Relaxed surfaces of BeLi2GeO4 (I-4)

Miller indices refer to the conventional cell with roughly a = 4.4 Å, c = 7.9 Å. A slab's termination, or an adsorbate's site, needn't be the most stable one. Unless it was free, the lattice is the bulk crystal's, which may come from another functional.

A (101) slab (6 Be, 6 Ge, 12 Li and 24 O atoms), relaxed in r2SCAN with the first 18 atoms held:
48
Lattice="4.9734 0 0 -1.1313 7.8531 0 0 0 25.4972" pbc="T T F"
Li 0.566 2.156 10.842
Li 2.487 6.083 10.842
O 3.708 1.594 11.258
O 0.656 5.52 11.258
Li 3.052 3.373 11.796
Li 0 7.3 11.796
O 1.245 2.988 12.482
O 3.166 6.915 12.482
Ge 3.618 0.663 12.749
Ge 0.566 4.59 12.749
O 1.937 0.511 13.246
O 3.858 4.437 13.246
Be 1.131 1.88 13.702
Be 3.052 5.806 13.702
O 4.53 1.486 14.009
O 1.477 5.413 14.009
Li 3.618 3.096 14.655
Li 0.566 7.023 14.655
Li 2.281 1.614 7.134
O 2.464 4.406 7.407
O 0.711 0.816 7.537
Li 1.794 6.076 7.866
Li -0.089 2.44 8.121
O 3.139 2.057 8.741
O 0.112 6.014 8.728
Ge 2.446 3.687 8.943
Ge -0.57 7.612 8.903
O 2.706 7.423 9.403
O 0.766 3.496 9.515
Be -0.055 4.875 9.839
Be 3.004 0.898 9.855
O 1.457 0.53 10.274
O 3.366 4.473 10.262
O 3.699 6.442 15.134
O 1.806 2.516 15.169
Li 4.204 0.368 15.489
Li 1.078 4.29 15.554
O 4.264 3.952 16.389
O 2.454 0.011 16.482
Ge 3.478 5.516 16.605
Ge 1.758 1.648 16.682
O 1.807 5.379 17.086
O 0.079 1.511 17.172
Be 0.857 6.576 17.216
Be 4.076 2.719 17.293
O -0.583 6.465 17.79
O 2.747 2.337 17.926
Li 4.427 0.118 18.167

A (100) slab (5 Be, 5 Ge, 10 Li and 20 O atoms), relaxed in r2SCAN:
40
Lattice="4.3713 0 0 0 7.7924 0 0 0 25.0827" pbc="T T F"
O 3.652 0.527 7.189
O 1.115 2.917 7.357
Li 4.231 6.657 7.891
Ge 4.346 1.833 8.054
Li 2.275 0.239 8.347
Be 1.97 3.618 8.385
O 3.213 2.895 9.001
O 1.36 4.882 9.11
O 0.866 0.921 9.361
O 3.31 6.873 9.52
Li 4.341 3.89 10.262
Be 0.006 0.003 10.394
Li 2.182 1.909 10.4
Ge 2.181 5.827 10.35
O 1.033 6.81 11.248
O 3.485 0.927 11.433
O 3.054 4.791 11.47
O 1.131 2.979 11.65
Ge 0 1.965 12.541
Be 2.186 3.886 12.541
Li 0 5.778 12.541
Li 2.186 7.756 12.541
O 3.24 2.979 13.433
O 0.886 0.927 13.65
O 1.318 4.791 13.613
O 3.339 6.81 13.834
Be 4.365 0.003 14.689
Li 2.19 1.909 14.682
Ge 2.191 5.827 14.732
Li 0.03 3.89 14.821
O 1.062 6.873 15.563
O 3.505 0.921 15.721
O 3.011 4.882 15.973
O 1.158 2.895 16.082
Li 2.096 0.239 16.735
Be 2.402 3.618 16.697
Ge 0.025 1.833 17.029
Li 0.14 6.657 17.192
O 3.257 2.917 17.726
O 0.72 0.527 17.893

A (101) slab (3 Be, 3 Ge, 6 Li and 12 O atoms), relaxed in r2SCAN with the first 8 atoms held:
24
Lattice="4.3713 0 0 -2.1856 4.4674 0 0 0 24.8515" pbc="T T F"
Li 0 4.028 10.842
O 1.31 2.631 11.258
Li 0 1.259 11.796
O -1.046 4.272 12.482
Ge 2.186 2.958 12.749
O 3.061 1.515 13.246
Be 2.186 0.19 13.702
O 1.046 3.416 14.009
Li 2.249 1.707 7.251
O 3.438 0.355 7.402
Li 0.168 3.484 8.19
O 1.11 1.939 8.642
Ge -0.041 0.624 8.887
O -1.338 3.619 9.298
Be 2.165 2.318 9.941
O 3.211 1.071 10.157
Li -0.001 1.871 14.702
O 1.317 0.492 15.02
Li 2.215 3.635 15.752
O 3.265 2.107 16.274
Ge 2.141 0.776 16.61
O 0.79 3.777 16.98
Be 0.125 2.416 17.213
O 0.934 1.244 17.721

A (110) slab (8 Be, 8 Ge, 16 Li and 32 O atoms), relaxed in r2SCAN:
64
Lattice="6.1819 0 0 0 7.7924 0 0 0 26.4239" pbc="T T F"
O 4.995 1.049 6.86
Li 3.135 0.149 6.982
O 1.279 7.138 7.143
Be 0.139 0.338 7.394
O 3.008 5.046 8.266
Ge 4.776 1.721 8.547
Ge 1.582 5.972 8.49
O 0.174 4.969 8.738
Li 4.652 5.666 8.669
O 3.222 0.941 8.803
O 0.161 0.952 8.843
Li 1.679 1.991 8.844
O 4.816 3.075 9.673
Li 3.087 4.02 9.936
Be 0.036 3.99 10.006
O 1.772 6.862 10.041
Be 3.079 0.001 10.173
O 1.392 3.089 10.278
O 4.467 6.893 10.266
Li 0.088 7.699 10.346
O 2.973 1.022 11.483
O 6.019 4.806 11.455
Li 4.634 2.076 11.614
Li 1.551 5.784 11.629
Ge 1.55 2.042 11.691
Ge 4.624 5.851 11.675
O 3.218 4.813 11.828
O 0.109 1.047 11.892
O 1.735 3.013 13.146
O 4.827 6.891 13.081
Li 3.099 0.046 13.188
Be 6.18 0.049 13.206
Be 3.093 3.945 13.218
Li 6.174 3.942 13.236
O 4.445 2.995 13.343
O 1.356 6.909 13.278
O 2.982 4.943 14.532
O 6.055 0.917 14.596
Ge 4.649 1.954 14.749
Ge 1.541 5.938 14.733
Li 1.54 1.887 14.795
Li 4.639 5.972 14.809
O 0.118 4.918 14.941
O 3.254 0.91 14.969
Li 3.003 3.803 16.078
O 1.699 6.985 16.146
O 4.806 2.997 16.158
Be 0.012 3.897 16.251
Be 3.055 0.093 16.418
O 1.318 2.966 16.383
Li 0.004 0.124 16.488
O 4.456 6.971 16.751
O 2.93 4.849 17.581
O 6.051 4.837 17.621
Li 1.412 5.887 17.58
O 2.917 1.072 17.685
Li 4.621 1.77 17.755
Ge 1.509 2.076 17.934
Ge 4.497 5.618 17.876
O 0.083 1.15 18.158
Be 2.952 4.234 19.03
O 1.812 3.241 19.281
Li 6.138 4.045 19.442
O 4.278 4.946 19.564

A (121) slab (6 Be, 6 Ge, 12 Li and 24 O atoms), relaxed in r2SCAN with the first 18 atoms held:
48
Lattice="4.9734 0 0 0.7898 7.8948 0 0 0 25.325" pbc="T T F"
O 0.805 1.442 10.71
Li 1.921 4.649 10.822
O 5.087 3.98 11.237
Li 1.355 7.482 11.296
O 4.498 6.789 11.388
O 3.398 1.927 11.85
Be 4.973 2.42 11.77
Ge 4.408 5.254 12.244
O 2.726 4.88 12.607
Li 3.052 0.192 12.718
O 2.035 7.419 13.133
Li 2.487 3.025 13.192
O 0.656 2.332 13.284
O 5.319 5.366 13.746
Be 1.921 5.859 13.667
Ge 0.566 0.797 14.141
O 3.858 0.424 14.503
Li 4.973 3.631 14.615
Li 4.058 4.593 7.379
O 2.108 4.956 7.527
Li 2.584 0.314 7.566
O 1.595 7.846 7.601
O 5.154 3.142 8.075
Be 1.548 3.68 8.246
Ge 1.428 6.336 8.4
Li 4.986 1.371 8.638
O 4.694 5.949 8.767
O 3.208 0.554 9.327
O 2.525 3.339 9.507
Li 4.343 4.019 9.482
Be 3.863 6.866 9.835
O 2.303 6.366 9.974
Ge 2.477 1.79 10.326
Li 4.328 6.476 14.94
O 3.152 2.989 15.057
O 2.531 5.778 15.229
Be 3.058 1.442 15.515
O 1.494 0.919 15.65
Ge 2.491 4.241 16.113
O 0.813 3.849 16.512
Li 1.766 7.078 16.529
O 3.793 1.277 17.036
Li 0.575 1.969 17.035
O 5.058 6.398 17.029
Be 4.813 4.851 17.204
O 3.426 4.392 17.55
Ge 4.048 7.673 17.652
O 2.527 7.479 18.275
